Crystal record: Ba2SrSc4O9 (R-3m)

Ba2SrSc4O9 was modelled from Ba3Sc4O9 (R-3m; itself a constructed crystal) by replacing 33.3% of the Ba by Sr in an ordered pattern.

Method
Our DFT code relaxed the cell in HSE06, with our DFT code's soft PAW datasets, plane waves to 420 eV, Gaussian smearing of 0.02 eV. A copy was also relaxed with r2SCAN (our DFT code) and the machine-learned potential SevenNet-0.

Computing times, on virtual CPUs of a shared AMD EPYC server
Method | k-points | One run
HSE06 (our DFT code) | 5×5×5 | 45 s on 4 CPUs
r2SCAN (our DFT code) | 5×5×5 | 56 s on 1 CPU
SCAN (VASP) | 5×5×5 | not given
TM (VASP) | 5×5×5 | not given
B3PW91 (VASP) | 3×3×3 | not given
SevenNet-0 | n/a | under 1 s on 1 CPU
One run is the wall time to compute the 16-atom cell from scratch, at fixed geometry with those k-points, plus any analysis of its bands, orbitals and charges, which differs between methods.

A machine-learned potential finds that this structure, once disturbed, distorts and gains at least 6 meV per atom.

Structure
The crystal is trigonal (R-3m). Its primitive cell in extended XYZ format, in Å:
16
Lattice="2.8716 4.9738 0 -2.8716 4.9738 0 0 -3.3158 7.9136" pbc="T T T"
O 0 4.974 0
O -1.436 2.487 0
O 1.436 2.487 0
O 1.393 5.827 2.613
O -1.393 0.805 5.301
O 0 8.241 2.613
O 0 -1.609 5.301
O -1.393 5.827 2.613
O 1.393 0.805 5.301
Sc 0 0 3.742
Sc 0 6.632 4.171
Sc 0 0 6.697
Sc 0 6.632 1.216
Sr 0 0 0
Ba 0 3.316 2.074
Ba 0 3.316 5.84

Stability
At 0 K, HSE06 finds it unstable, with imaginary vibration at the zone centre (down to 123i cm⁻¹).

Properties
Band gap (eV): HSE06 gives 4.98, r2SCAN gives 3.99
Formation energy (eV/atom): HSE06 gives −3.350, r2SCAN gives −3.511, SevenNet-0 gives −3.255
Volume per atom (Å³): HSE06 gives 14.13, r2SCAN gives 14.18, SevenNet-0 gives 14.59
Bulk modulus (GPa): SevenNet-0 gives 120
Harmonic-mean hole mass (m_e): r2SCAN gives 1.25
Shear modulus (GPa): SevenNet-0 gives 62

In HSE06 the gap is indirect. LDA in the program GPAW has no result, as it didn't converge within the allowed steps.